Relaxed point defects in SbAs3In4 (P21/m)

Each is one defect in a periodic cell, named by the atoms that it adds and removes. Nearby atoms may have rearranged, and its site needn't be the most stable one. Unless it was free, the lattice is the bulk crystal's, which may come from another functional.

In in place of one Sb atom (As18In25Sb5, charge -2), relaxed in r2SCAN+rVV10:
48
Lattice="7.2755 0 7.5444 7.1074 -8.7788 0.0034 6.9393 8.7788 -7.5377" pbc="T T T"
As 8.697 6.547 -6.579
In 13.462 2.224 -5.885
In 6.178 6.616 -5.706
In 9.704 4.456 -5.395
As 12.282 0.057 -4.696
As 12.255 4.37 -4.717
As 15.977 -0.047 -2.889
As 8.873 -0.007 -2.825
As 8.865 4.345 -2.824
In 11.441 4.313 -2.162
In 11.353 -4.496 -2.113
In 4.248 0.087 -2.108
In 11.44 0.08 -2.144
In 18.516 0.118 -2.13
In 14.97 2.164 -1.851
In 7.744 2.164 -1.782
In 15.08 -2.217 -1.674
In 7.985 -2.214 -1.641
As 12.448 2.197 -0.959
Sb 5.26 -2.197 -0.828
Sb 12.368 -2.216 -0.821
As 5.196 2.184 -0.846
Sb 12.378 6.592 -0.844
In 9.259 -6.575 0.658
Sb 16.033 2.174 0.841
As 8.886 -2.175 0.938
As 16.018 -2.164 0.911
Sb 8.921 2.22 0.86
In 13.318 2.229 1.637
In 13.519 -2.125 1.841
In 6.229 2.228 1.752
In 6.387 -2.197 1.858
In 9.964 -4.339 2.03
In 2.815 -0.05 2.029
In 9.859 -0.091 2.137
In 9.862 4.512 2.145
In 17.019 -0.091 2.156
As 12.5 -4.306 2.891
As 5.355 -0.014 2.875
As 12.412 0.052 2.851
As 12.413 4.4 2.855
As 9.042 -4.406 4.639
As 16.087 -4.416 4.68
As 8.988 -0.044 4.684
In 11.579 -4.493 5.414
In 15.084 -6.628 5.842
In 8.17 -2.26 5.91
As 12.527 -6.586 6.659

In in place of one Sb atom (As18In25Sb5, charge +3, atomic moments summing to 0.5 μB), loosely relaxed in r2SCAN+rVV10:
48
Lattice="7.2755 0 7.5444 7.1074 -8.7788 0.0034 6.9393 8.7788 -7.5377" pbc="T T T"
As 8.66 6.701 -6.72
In 12.383 2.279 -5.915
In 6.19 6.696 -5.741
In 9.63 4.644 -5.354
As 5.237 4.456 -4.694
As 12.219 0.034 -4.622
As 12.21 4.519 -4.623
As 8.819 -0.068 -2.782
As 15.959 -0.043 -2.827
As 8.795 4.365 -2.814
As 8.946 -4.483 -2.74
In 11.581 -4.463 -2.153
In 4.389 0.044 -2.177
In 18.482 0.04 -2.066
In 11.335 4.244 -2.069
In 11.363 0.097 -2.049
In 7.839 2.142 -1.772
In 14.907 2.155 -1.79
In 7.937 -2.297 -1.65
In 15.03 -2.231 -1.606
As 12.415 2.18 -0.884
Sb 5.244 -2.227 -0.804
Sb 12.336 -2.186 -0.769
As 5.254 2.151 -0.849
Sb 12.33 6.533 -0.822
In 9.64 -6.327 0.156
Sb 9.013 2.22 0.847
As 8.931 -2.224 0.9
Sb 16.128 2.257 0.851
As 16.006 -2.207 0.959
In 6.314 2.26 1.689
In 13.386 2.256 1.675
In 6.436 -2.133 1.816
In 13.513 -2.175 1.873
In 9.972 -0.109 2.072
In 9.966 -4.262 2.197
In 16.92 -0.117 2.215
In 9.956 4.491 2.182
In 2.927 -0.312 2.266
As 12.495 0.053 2.835
As 12.506 -4.37 2.919
As 5.433 0.065 2.915
As 9.094 -0.12 4.63
As 9.025 -4.468 4.674
In 11.557 -4.474 5.435
In 15.029 -6.742 5.478
In 8.045 -2.262 5.749
As 12.637 -6.608 6.542

In in place of one Sb atom (As18In25Sb5, charge +1, atomic moments summing to 0.5 μB), loosely relaxed in r2SCAN+rVV10:
48
Lattice="7.2755 0 7.5444 7.1074 -8.7788 0.0034 6.9393 8.7788 -7.5377" pbc="T T T"
As 8.707 6.697 -6.657
In 12.353 2.248 -5.995
In 6.206 6.663 -5.775
In 9.641 4.625 -5.355
As 5.221 4.452 -4.706
As 12.227 4.481 -4.669
As 12.237 0.019 -4.646
As 8.834 -0.028 -2.776
As 16.005 -0.026 -2.848
As 8.818 4.357 -2.808
In 11.437 -4.472 -2.158
In 4.33 0.061 -2.186
In 11.387 0.106 -2.06
In 18.542 0.056 -2.113
In 11.376 4.257 -2.103
In 14.984 2.157 -1.793
In 7.993 -2.292 -1.662
In 15.047 -2.198 -1.668
In 7.788 2.158 -1.743
As 12.469 2.193 -0.922
Sb 12.386 6.545 -0.868
Sb 5.294 -2.19 -0.829
Sb 12.356 -2.204 -0.813
As 5.193 2.177 -0.843
In 9.573 -6.57 0.513
Sb 8.992 2.201 0.846
As 8.966 -2.278 0.894
As 16.029 -2.183 0.887
Sb 16.122 2.237 0.877
In 6.311 2.241 1.743
In 13.368 2.262 1.657
In 13.542 -2.159 1.83
In 6.466 -2.148 1.797
In 9.962 -0.151 2.053
In 9.952 4.512 2.107
In 9.977 -4.358 2.197
In 2.895 -0.066 2.168
In 16.932 -0.133 2.218
As 12.491 0.052 2.813
As 12.539 -4.336 2.908
As 5.447 0.014 2.897
As 16.167 -4.43 4.632
As 9.067 -0.093 4.584
As 9.09 -4.44 4.72
In 11.64 -4.468 5.435
In 15.298 -6.677 5.764
In 8.155 -2.236 5.825
As 12.729 -6.612 6.482

In in place of one Sb atom (As18In25Sb5, charge +5, atomic moments summing to 0.5 μB), loosely relaxed in r2SCAN+rVV10:
48
Lattice="7.2755 0 7.5444 7.1074 -8.7788 0.0034 6.9393 8.7788 -7.5377" pbc="T T T"
In 12.498 2.283 -5.93
In 5.583 6.608 -5.761
In 9.711 4.553 -5.407
As 12.3 0.078 -4.567
As 5.199 4.332 -4.622
As 12.277 4.472 -4.586
As 8.792 4.408 -2.876
As 8.76 0.004 -2.839
As 15.899 -0.044 -2.829
As 8.892 -4.548 -2.69
In 4.4 0.087 -2.175
In 11.544 -4.462 -2.071
In 18.417 0.053 -2.065
In 11.296 4.242 -2.057
In 11.308 0.126 -2.021
In 14.82 2.172 -1.856
In 7.833 2.229 -1.754
In 8.494 -2.245 -1.565
In 15.024 -2.237 -1.602
Sb 12.454 6.54 -0.959
As 12.361 2.194 -0.856
Sb 12.33 -2.155 -0.755
As 5.266 2.157 -0.798
Sb 4.784 -2.198 -0.567
In 9.661 -6.356 0.147
As 2.359 -2.134 0.486
Sb 8.993 2.231 0.844
Sb 16.111 2.246 0.767
As 8.863 -2.189 1.022
As 16.053 -2.204 0.964
In 13.425 2.206 1.659
In 6.363 -2.119 1.846
In 6.316 2.235 1.751
In 13.56 -2.157 1.871
In 10.027 -0.058 2.047
In 9.981 -4.283 2.155
In 16.959 -0.056 2.164
In 9.901 4.456 2.236
In 2.84 -0.275 2.268
As 12.521 -4.342 2.897
As 12.526 0.039 2.858
As 5.368 0.068 2.937
As 9.029 -4.499 4.62
As 9.118 -0.096 4.588
In 11.571 -4.462 5.385
In 14.958 -6.837 5.559
In 8.168 -2.266 5.705
As 12.562 -6.601 6.553

In in place of one Sb atom (As18In25Sb5, charge -1, atomic moments summing to 0.6 μB), loosely relaxed in r2SCAN+rVV10:
48
Lattice="7.2755 0 7.5444 7.1074 -8.7788 0.0034 6.9393 8.7788 -7.5377" pbc="T T T"
As 8.686 6.643 -6.599
In 13.43 2.271 -5.882
In 6.168 6.65 -5.7
In 9.697 4.529 -5.395
As 12.285 0.091 -4.696
As 12.238 4.398 -4.705
As 8.871 -0.016 -2.834
As 15.988 -0.043 -2.847
As 8.85 4.343 -2.837
In 11.418 4.296 -2.153
In 11.37 -4.493 -2.141
In 4.25 0.076 -2.143
In 11.436 0.088 -2.145
In 18.53 0.104 -2.102
In 7.707 2.15 -1.818
In 14.961 2.163 -1.814
In 7.976 -2.228 -1.674
In 15.068 -2.24 -1.665
As 5.158 2.175 -0.851
As 12.44 2.194 -0.947
Sb 5.265 -2.185 -0.837
Sb 12.355 -2.217 -0.833
Sb 12.364 6.569 -0.834
In 9.246 -6.597 0.639
Sb 8.951 2.185 0.802
As 8.891 -2.261 0.912
As 16.01 -2.166 0.916
Sb 16.04 2.219 0.86
In 13.322 2.244 1.641
In 6.265 2.224 1.706
In 6.385 -2.199 1.84
In 13.502 -2.128 1.824
In 2.883 -0.062 2.145
In 9.866 -0.139 2.101
In 9.852 4.482 2.135
In 9.957 -4.358 2.164
In 17.017 -0.078 2.152
As 12.41 0.053 2.833
As 12.409 4.418 2.84
As 12.519 -4.338 2.889
As 5.424 0.009 2.902
As 8.989 -0.049 4.643
As 9.06 -4.406 4.71
As 16.093 -4.434 4.678
In 11.613 -4.497 5.428
In 15.072 -6.65 5.81
In 8.138 -2.225 5.889
As 12.54 -6.593 6.667

In in place of one As atom (As17In25Sb6, charge +2), relaxed in r2SCAN+rVV10:
48
Lattice="7.2755 0 7.5444 7.1074 -8.7788 0.0034 6.9393 8.7788 -7.5377" pbc="T T T"
As 8.729 6.712 -6.566
In 13.11 2.158 -6.067
In 6.193 6.68 -5.827
In 9.69 4.509 -5.525
As 12.182 0.031 -4.774
As 12.245 4.361 -4.809
As 8.817 4.418 -2.948
As 8.825 -0.036 -2.839
As 15.45 0.002 -2.847
In 11.434 -4.496 -2.188
In 11.387 0.134 -2.174
In 11.371 4.427 -2.242
In 4.53 0.09 -2.09
In 7.851 2.211 -1.869
In 14.635 2.345 -1.85
In 7.948 -2.252 -1.668
In 14.829 -2.319 -1.674
In 17.598 0.257 -1.329
Sb 12.407 6.844 -1.235
As 5.393 2.246 -0.867
As 12.154 2.302 -0.865
Sb 5.294 -2.214 -0.66
Sb 12.118 -2.196 -0.749
Sb 9.167 2.119 0.734
Sb 16.073 2.171 0.735
As 9.253 -2.23 0.774
As 15.978 -2.241 0.837
Sb 8.935 -6.717 0.878
In 13.338 2.231 1.616
In 6.478 2.268 1.69
In 13.514 -2.21 1.803
In 6.771 -2.34 1.877
In 9.945 -4.406 2.09
In 10.084 -0.141 2.133
In 9.891 4.464 2.08
In 16.878 -0.155 2.166
In 2.928 -0.087 2.424
As 12.457 4.448 2.757
As 12.483 -4.4 2.897
As 12.617 0.024 2.878
In 5.651 -0.105 3.628
As 16.152 -4.413 4.646
As 9.045 -4.379 4.676
As 9.271 -0.031 4.676
In 11.611 -4.465 5.441
In 15.307 -6.664 5.695
In 8.356 -2.144 5.913
As 12.64 -6.738 6.281

In in place of one As atom (As17In25Sb6, charge +4), loosely relaxed in r2SCAN+rVV10:
48
Lattice="7.2755 0 7.5444 7.1074 -8.7788 0.0034 6.9393 8.7788 -7.5377" pbc="T T T"
As 8.645 6.509 -6.588
In 13.139 2.166 -6.036
In 6.083 6.595 -5.832
In 9.745 4.41 -5.461
As 12.242 0.021 -4.751
As 12.271 4.325 -4.716
As 8.826 4.382 -2.926
As 8.832 -0.019 -2.843
As 15.718 0.008 -2.774
In 11.417 -4.422 -2.216
In 4.485 0.106 -2.172
In 11.39 0.136 -2.174
In 11.341 4.394 -2.135
In 7.796 2.194 -1.879
In 14.722 2.342 -1.88
In 14.898 -2.316 -1.695
In 7.914 -2.229 -1.723
In 17.769 0.278 -1.19
Sb 12.396 6.777 -1.101
As 5.303 2.259 -0.939
As 12.27 2.262 -0.911
Sb 12.202 -2.172 -0.788
Sb 5.243 -2.186 -0.737
Sb 16.091 2.141 0.732
Sb 8.986 -6.52 0.845
As 9.135 -2.22 0.783
As 16.041 -2.214 0.807
Sb 9.009 2.103 0.761
In 13.342 2.189 1.592
In 6.318 2.334 1.592
In 6.634 -2.432 1.755
In 13.569 -2.197 1.766
In 9.87 4.44 2.026
In 10.033 -4.271 2.148
In 10.05 -0.134 2.073
In 16.919 -0.155 2.192
In 2.219 -0.097 2.204
As 12.426 4.373 2.749
As 12.568 -0.001 2.831
As 12.547 -4.353 2.937
In 6.164 -0.018 4.023
As 16.152 -4.352 4.599
As 9.134 -0.042 4.608
As 9.08 -4.378 4.672
In 11.609 -4.498 5.466
In 15.398 -6.583 5.689
In 8.341 -2.184 5.91
As 12.734 -6.682 6.368

In in place of one As atom (As17In25Sb6, charge +6), relaxed in r2SCAN+rVV10:
48
Lattice="7.2755 0 7.5444 7.1074 -8.7788 0.0034 6.9393 8.7788 -7.5377" pbc="T T T"
In 11.713 2.174 -7.134
In 5.627 6.68 -5.829
In 9.382 4.535 -5.395
As 12.251 0.277 -4.886
As 12.132 4.209 -4.895
In 14.06 2.378 -4.834
As 5.199 4.409 -4.67
As 15.926 0.021 -2.896
As 8.713 4.411 -2.867
As 8.79 -0.001 -2.842
In 11.262 4.248 -2.26
In 4.265 0.033 -2.162
In 11.364 0.152 -2.206
In 18.472 0.187 -2.155
In 11.401 -4.495 -2.134
In 7.685 2.19 -1.851
In 14.811 2.166 -1.757
In 15.002 -2.146 -1.696
In 8.633 -2.243 -1.527
Sb 12.35 6.593 -1.022
As 5.202 2.143 -0.897
As 12.278 2.232 -0.925
Sb 12.294 -2.167 -0.849
Sb 4.728 -2.268 -0.513
As 2.312 -2.154 0.55
Sb 9.012 2.219 0.708
Sb 9.198 -6.568 0.824
As 16.02 -2.212 0.847
Sb 15.928 2.176 0.836
As 8.784 -2.219 1.065
In 6.32 2.184 1.611
In 13.154 2.166 1.663
In 13.546 -2.157 1.807
In 6.298 -2.28 1.912
In 9.893 -0.053 2.032
In 9.931 4.468 2.038
In 10.12 -4.228 2.075
In 2.925 -0.121 2.136
In 16.798 -0.136 2.174
As 12.609 -4.405 2.893
As 5.457 0.04 2.914
As 12.399 -0.045 2.854
As 8.98 -4.489 4.577
As 16.069 -4.396 4.585
As 8.978 -0.084 4.573
In 11.552 -4.513 5.343
In 15.5 -6.645 5.73
In 8.111 -2.279 5.753

In in place of one As atom (As17In25Sb6, charge -2), relaxed in r2SCAN+rVV10:
48
Lattice="7.2755 0 7.5444 7.1074 -8.7788 0.0034 6.9393 8.7788 -7.5377" pbc="T T T"
As 8.746 6.564 -6.64
In 13.261 2.248 -5.823
In 6.228 6.624 -5.742
In 9.794 4.484 -5.404
As 12.34 0.026 -4.634
As 12.328 4.445 -4.628
As 15.812 -0.137 -2.971
As 8.9 -4.439 -2.835
As 8.916 -0.035 -2.84
As 8.928 4.344 -2.823
In 11.443 -4.494 -2.156
In 11.458 0.035 -2.109
In 18.325 0.03 -2.1
In 4.376 0.15 -2.106
In 11.476 4.27 -2.087
In 14.963 2.141 -1.914
In 7.902 2.152 -1.766
In 8.007 -2.24 -1.676
In 15.035 -2.281 -1.649
Sb 5.288 -2.164 -0.885
As 12.474 2.14 -0.949
As 5.387 2.237 -0.911
Sb 12.338 -2.242 -0.769
Sb 12.378 6.558 -0.847
Sb 9.013 -6.578 0.767
Sb 16.146 2.216 0.774
As 8.893 -2.185 0.923
As 16.028 -2.152 0.923
Sb 8.954 2.195 0.913
In 13.406 2.229 1.619
In 6.226 2.234 1.717
In 6.36 -2.14 1.785
In 13.528 -2.145 1.862
In 9.928 -4.31 2.085
In 2.822 -0.092 2.057
In 17.078 -0.055 2.131
In 9.908 -0.128 2.185
In 9.896 4.527 2.164
As 12.473 0.066 2.849
As 12.466 4.406 2.822
As 12.459 -4.33 2.881
As 5.333 0.022 2.881
As 8.923 -4.362 4.586
As 9.116 0.006 4.736
In 11.45 -4.454 5.432
In 14.853 -6.625 5.668
In 8.141 -2.189 5.842
In 12.226 -6.613 6.867

In in place of one As atom (As17In25Sb6, charge +3, atomic moments summing to 0.5 μB), relaxed in r2SCAN+rVV10:
48
Lattice="7.2755 0 7.5444 7.1074 -8.7788 0.0034 6.9393 8.7788 -7.5377" pbc="T T T"
As 8.751 6.699 -6.551
In 13.133 2.145 -6.033
In 6.202 6.675 -5.801
In 9.705 4.494 -5.513
As 12.202 0.028 -4.75
As 12.247 4.34 -4.774
As 8.815 4.386 -2.951
As 8.825 -0.04 -2.831
As 15.657 -0.013 -2.841
In 11.418 -4.457 -2.219
In 11.386 0.122 -2.164
In 11.354 4.387 -2.202
In 4.438 0.07 -2.141
In 7.81 2.191 -1.89
In 14.704 2.31 -1.891
In 7.915 -2.255 -1.703
In 14.867 -2.316 -1.71
In 17.662 0.24 -1.158
Sb 12.393 6.776 -1.133
As 5.322 2.233 -0.94
As 12.245 2.269 -0.912
Sb 12.167 -2.196 -0.775
Sb 5.255 -2.207 -0.701
Sb 16.069 2.168 0.736
As 9.177 -2.212 0.766
As 15.995 -2.215 0.819
Sb 9.031 2.127 0.755
Sb 8.964 -6.643 0.885
In 13.322 2.219 1.601
In 6.334 2.365 1.59
In 6.693 -2.38 1.82
In 13.527 -2.188 1.789
In 9.887 4.466 2.039
In 9.961 -4.333 2.104
In 10.047 -0.12 2.082
In 16.889 -0.15 2.192
In 2.933 -0.052 2.332
As 12.454 4.437 2.74
As 12.48 -4.354 2.924
As 12.566 0.024 2.854
In 5.876 -0.095 3.88
As 16.145 -4.386 4.607
As 9.13 -0.057 4.612
As 9.052 -4.381 4.674
In 11.595 -4.506 5.47
In 15.372 -6.624 5.71
In 8.35 -2.18 5.951
As 12.692 -6.741 6.312

In in place of one As atom (As17In25Sb6, charge +1, atomic moments summing to 0.5 μB), loosely relaxed in r2SCAN+rVV10:
48
Lattice="7.2755 0 7.5444 7.1074 -8.7788 0.0034 6.9393 8.7788 -7.5377" pbc="T T T"
As 8.668 6.621 -6.61
In 13.138 2.142 -5.917
In 6.164 6.6 -5.787
In 9.686 4.464 -5.497
As 12.216 -0.024 -4.731
As 12.234 4.311 -4.737
As 8.849 -0.014 -2.86
As 8.812 4.411 -2.927
As 15.65 0.018 -2.826
In 11.404 0.142 -2.153
In 11.344 4.37 -2.178
In 11.4 -4.461 -2.121
In 4.423 0.133 -2.095
In 7.805 2.204 -1.87
In 14.77 2.319 -1.853
In 14.925 -2.263 -1.663
In 7.956 -2.221 -1.685
In 17.984 0.257 -1.665
Sb 12.377 6.72 -1.063
As 5.346 2.256 -0.851
As 12.312 2.282 -0.906
Sb 12.243 -2.164 -0.777
Sb 5.298 -2.14 -0.671
Sb 9.093 2.157 0.747
As 9.159 -2.287 0.803
Sb 16.074 2.147 0.754
Sb 8.923 -6.687 0.877
As 15.987 -2.253 0.884
In 13.368 2.226 1.649
In 6.439 2.33 1.718
In 13.52 -2.164 1.84
In 6.748 -2.455 1.895
In 9.992 -4.403 2.098
In 16.933 -0.159 2.131
In 9.993 -0.141 2.095
In 9.912 4.448 2.112
In 2.826 -0.148 2.291
As 12.456 4.402 2.837
As 12.504 -4.336 2.933
As 12.522 0.041 2.876
In 5.585 -0.15 2.988
As 16.134 -4.408 4.671
As 9.045 -4.342 4.665
As 9.163 -0.002 4.66
In 11.583 -4.381 5.476
In 15.195 -6.644 5.715
In 8.223 -2.128 5.873
As 12.63 -6.555 6.514

In in place of one As atom (As17In25Sb6, charge +5, atomic moments summing to 0.6 μB), relaxed in r2SCAN+rVV10:
48
Lattice="7.2755 0 7.5444 7.1074 -8.7788 0.0034 6.9393 8.7788 -7.5377" pbc="T T T"
In 11.7 2.264 -6.996
In 5.506 6.693 -5.804
In 9.45 4.567 -5.348
As 12.194 0.276 -4.786
In 14.008 2.395 -4.767
As 12.173 4.315 -4.772
As 5.128 4.421 -4.624
As 8.76 -0.017 -2.784
As 16.177 0.019 -2.844
As 8.784 4.429 -2.814
In 18.808 0.343 -2.253
In 11.324 4.319 -2.158
In 11.34 -4.518 -2.082
In 4.287 0.04 -2.142
In 11.325 0.145 -2.138
In 14.912 2.093 -1.771
In 7.702 2.218 -1.845
In 15.096 -2.099 -1.677
In 8.481 -2.312 -1.584
Sb 12.459 6.67 -1.033
Sb 12.355 -2.17 -0.902
As 5.234 2.148 -0.916
As 12.361 2.228 -0.95
Sb 4.82 -2.325 -0.573
As 2.403 -2.193 0.51
Sb 8.922 -6.632 0.687
Sb 9.09 2.224 0.699
As 16.034 -2.194 0.9
Sb 15.924 2.219 0.87
As 8.859 -2.226 1.005
In 6.381 2.198 1.539
In 13.105 2.216 1.654
In 13.517 -2.119 1.761
In 6.385 -2.265 1.867
In 10.028 -4.366 1.969
In 2.866 -0.069 2.063
In 9.87 -0.064 2.095
In 16.754 -0.092 2.226
In 9.812 4.463 2.178
As 12.548 -4.406 2.726
As 5.431 0.049 2.722
As 12.404 -0.02 2.863
As 9.055 -4.553 4.548
As 9.009 -0.048 4.635
As 16.011 -4.569 4.713
In 11.673 -4.595 5.238
In 14.745 -6.787 5.672
In 8.221 -2.321 5.718

In in place of one As atom (As17In25Sb6, charge -1, atomic moments summing to 0.5 μB), relaxed in r2SCAN+rVV10:
48
Lattice="7.2755 0 7.5444 7.1074 -8.7788 0.0034 6.9393 8.7788 -7.5377" pbc="T T T"
As 8.741 6.547 -6.637
In 13.28 2.252 -5.76
In 6.244 6.641 -5.705
In 9.783 4.481 -5.378
As 12.333 0.034 -4.604
As 12.318 4.442 -4.588
As 15.774 -0.099 -2.981
As 8.922 -4.452 -2.843
As 8.909 -0.054 -2.827
As 8.914 4.351 -2.809
In 11.464 -4.508 -2.152
In 18.304 0.098 -2.23
In 4.388 0.061 -2.108
In 11.446 0.076 -2.078
In 11.455 4.348 -2.051
In 14.915 2.154 -1.871
In 7.9 2.138 -1.773
In 8.011 -2.273 -1.673
In 15.048 -2.263 -1.64
Sb 5.289 -2.285 -0.852
As 5.38 2.181 -0.929
As 12.431 2.197 -0.895
Sb 12.348 -2.234 -0.775
Sb 12.365 6.686 -0.817
Sb 8.998 -6.575 0.757
Sb 16.163 2.21 0.786
As 8.901 -2.169 0.92
As 16.046 -2.153 0.924
Sb 8.975 2.198 0.898
In 6.245 2.227 1.671
In 13.427 2.239 1.653
In 6.392 -2.179 1.82
In 13.545 -2.131 1.849
In 2.793 -0.091 2.036
In 9.91 -4.306 2.062
In 9.927 -0.115 2.18
In 17.074 -0.069 2.156
In 9.91 4.521 2.158
As 12.451 -4.343 2.822
As 5.322 0.021 2.815
As 12.477 4.416 2.827
As 12.488 0.057 2.858
As 8.866 -4.376 4.567
As 9.13 -0.018 4.729
In 11.409 -4.493 5.302
In 14.902 -6.64 5.644
In 8.133 -2.187 5.854
In 12.283 -6.603 6.897

Sb in place of one In atom (As18In23Sb7, charge +2), relaxed in r2SCAN+rVV10:
48
Lattice="7.2755 0 7.5444 7.1074 -8.7788 0.0034 6.9393 8.7788 -7.5377" pbc="T T T"
As 8.736 6.668 -6.592
In 13.239 2.248 -5.833
In 6.231 6.675 -5.672
In 9.743 4.543 -5.474
As 12.239 0.092 -4.682
As 12.263 4.396 -4.66
As 5.169 4.476 -4.667
As 8.787 -0.068 -2.928
As 8.813 4.386 -2.935
As 8.88 -4.449 -2.829
As 16.152 -0.004 -2.811
In 11.424 -4.443 -2.12
In 4.315 0.015 -2.121
In 11.307 0.066 -2.143
In 18.697 0.071 -2.069
In 11.33 4.294 -2.121
Sb 14.889 2.135 -1.881
In 7.828 2.16 -1.888
In 7.93 -2.26 -1.678
In 15.073 -2.199 -1.703
As 5.335 2.174 -1.023
Sb 5.241 -2.238 -0.77
Sb 12.38 -2.157 -0.845
Sb 12.406 6.507 -0.799
As 11.663 2.169 -0.555
Sb 9.291 2.215 0.649
Sb 8.996 -6.563 0.845
Sb 15.93 2.237 0.803
As 8.93 -2.203 0.902
As 16.015 -2.195 0.875
In 5.891 2.241 1.555
In 13.247 2.262 1.702
In 6.448 -2.216 1.846
In 13.527 -2.092 1.791
In 9.967 -4.282 2.099
In 16.992 -0.091 2.058
In 2.887 -0.045 2.113
In 9.888 -0.117 2.15
In 9.885 4.533 2.173
As 12.529 -4.322 2.868
As 5.446 0.014 2.873
As 12.439 0.036 2.873
As 9.18 -4.471 4.714
As 9.054 -0.103 4.707
In 11.726 -4.548 5.443
In 15.165 -6.673 5.738
In 8.169 -2.301 5.913
As 12.686 -6.615 6.675

Sb in place of one In atom (As18In23Sb7, charge -2), loosely relaxed in r2SCAN+rVV10:
48
Lattice="7.2755 0 7.5444 7.1074 -8.7788 0.0034 6.9393 8.7788 -7.5377" pbc="T T T"
As 8.696 6.546 -6.59
In 6.164 6.542 -5.772
In 9.589 4.315 -5.486
In 13.49 2.17 -5.201
As 12.153 4.425 -4.803
As 12.173 -0.082 -4.742
As 8.812 4.4 -2.893
As 8.909 -4.399 -2.811
As 8.82 -0.035 -2.842
As 16.076 -0.037 -2.78
Sb 14.501 2.241 -2.439
In 11.487 -4.464 -2.185
In 4.358 0.119 -2.201
In 11.39 0.065 -2.186
In 11.382 4.394 -2.25
In 18.625 0.225 -2.104
In 7.829 2.191 -1.841
In 7.967 -2.217 -1.649
In 15.149 -2.21 -1.605
As 5.32 2.2 -0.957
Sb 5.234 -2.198 -0.904
Sb 12.411 -2.181 -0.858
As 12.085 2.246 -0.907
Sb 12.407 6.613 -0.917
Sb 16.094 2.126 0.516
Sb 9.001 2.19 0.794
Sb 9.002 -6.639 0.896
As 8.881 -2.22 0.937
As 15.963 -2.206 1.004
In 13.417 2.155 1.479
In 6.283 2.186 1.626
In 6.342 -2.178 1.764
In 13.443 -2.227 1.836
In 9.872 -0.111 2.113
In 16.884 -0.008 2.129
In 9.892 -4.3 2.157
In 2.798 -0.197 2.189
In 9.886 4.46 2.151
As 12.439 -4.436 2.838
As 5.348 0.017 2.825
As 12.437 0.02 2.77
As 12.46 4.306 2.773
As 9.08 -4.282 4.717
As 9.065 0.076 4.692
In 11.63 -4.576 5.428
In 15.079 -6.561 5.809
In 8.203 -2.108 5.907
As 12.63 -6.552 6.81

Sb in place of one In atom (As18In23Sb7, charge -1, atomic moments summing to 0.6 μB), loosely relaxed in r2SCAN+rVV10:
48
Lattice="7.2755 0 7.5444 7.1074 -8.7788 0.0034 6.9393 8.7788 -7.5377" pbc="T T T"
As 8.707 6.567 -6.579
In 6.18 6.555 -5.757
In 9.598 4.333 -5.493
In 13.395 2.173 -5.413
As 12.16 4.422 -4.788
As 12.166 -0.065 -4.749
As 8.816 -0.028 -2.864
As 8.81 4.404 -2.894
As 8.906 -4.407 -2.814
As 16.081 -0.027 -2.753
Sb 14.503 2.212 -2.56
In 11.477 -4.464 -2.168
In 4.357 0.112 -2.182
In 11.373 0.07 -2.191
In 11.37 4.375 -2.233
In 18.647 0.211 -2.092
In 7.832 2.191 -1.844
In 7.971 -2.219 -1.657
In 15.107 -2.214 -1.605
As 5.329 2.199 -0.954
Sb 5.249 -2.199 -0.882
As 12.192 2.231 -0.927
Sb 12.384 6.593 -0.891
Sb 12.379 -2.171 -0.844
Sb 16.038 2.149 0.518
Sb 8.997 2.188 0.799
Sb 9.008 -6.621 0.908
As 8.874 -2.217 0.937
As 15.967 -2.216 0.986
In 13.396 2.174 1.531
In 6.268 2.195 1.616
In 6.347 -2.172 1.786
In 13.456 -2.212 1.843
In 9.872 -0.114 2.126
In 16.881 -0.008 2.093
In 9.88 -4.287 2.188
In 2.795 -0.169 2.205
In 9.889 4.461 2.153
As 12.441 -4.425 2.837
As 5.352 0.026 2.838
As 12.436 0.024 2.789
As 12.458 4.334 2.793
As 9.068 0.034 4.706
As 9.107 -4.333 4.768
In 11.68 -4.572 5.428
In 15.119 -6.582 5.808
In 8.179 -2.14 5.924
As 12.663 -6.56 6.792

Sb in place of one As atom (As17In24Sb7, charge +2), loosely relaxed in r2SCAN+rVV10:
48
Lattice="7.2755 0 7.5444 7.1074 -8.7788 0.0034 6.9393 8.7788 -7.5377" pbc="T T T"
As 8.721 6.53 -6.68
In 13.209 2.212 -5.843
In 6.211 6.535 -5.691
In 9.752 4.449 -5.432
In 9.07 8.636 -5.258
As 12.315 -0.005 -4.682
As 12.277 4.355 -4.66
As 5.228 4.37 -4.616
As 8.876 4.438 -2.894
As 8.926 -4.418 -2.833
As 8.904 -0.013 -2.832
As 15.983 -0.001 -2.675
In 5.054 0.143 -2.199
In 11.458 -4.452 -2.085
In 11.468 0.107 -2.128
In 11.391 4.309 -2.11
In 18.507 0.13 -1.97
In 7.935 2.243 -1.825
In 14.919 2.264 -1.813
In 8.021 -2.24 -1.664
In 15.056 -2.25 -1.589
As 12.424 2.224 -0.918
Sb 5.268 -2.206 -0.785
Sb 12.358 -2.175 -0.769
As 5.428 2.281 -0.843
Sb 12.26 6.56 -0.731
Sb 9.022 -6.603 0.81
Sb 9.186 2.234 0.765
Sb 16.081 2.175 0.831
As 9.016 -2.248 0.878
As 16.033 -2.205 0.968
In 13.379 2.247 1.648
In 6.511 2.369 1.664
In 6.527 -2.362 1.795
In 13.539 -2.188 1.872
In 9.972 -4.322 2.137
In 9.854 -0.112 2.156
In 17.029 -0.102 2.158
In 9.98 4.503 2.162
As 12.415 0.03 2.763
As 12.5 -4.37 2.892
Sb 6.052 0.03 3.203
As 8.379 -0.029 4.396
As 9.06 -4.357 4.676
In 11.593 -4.47 5.422
In 15.06 -6.552 5.738
In 7.99 -2.244 5.858
As 12.578 -6.524 6.699
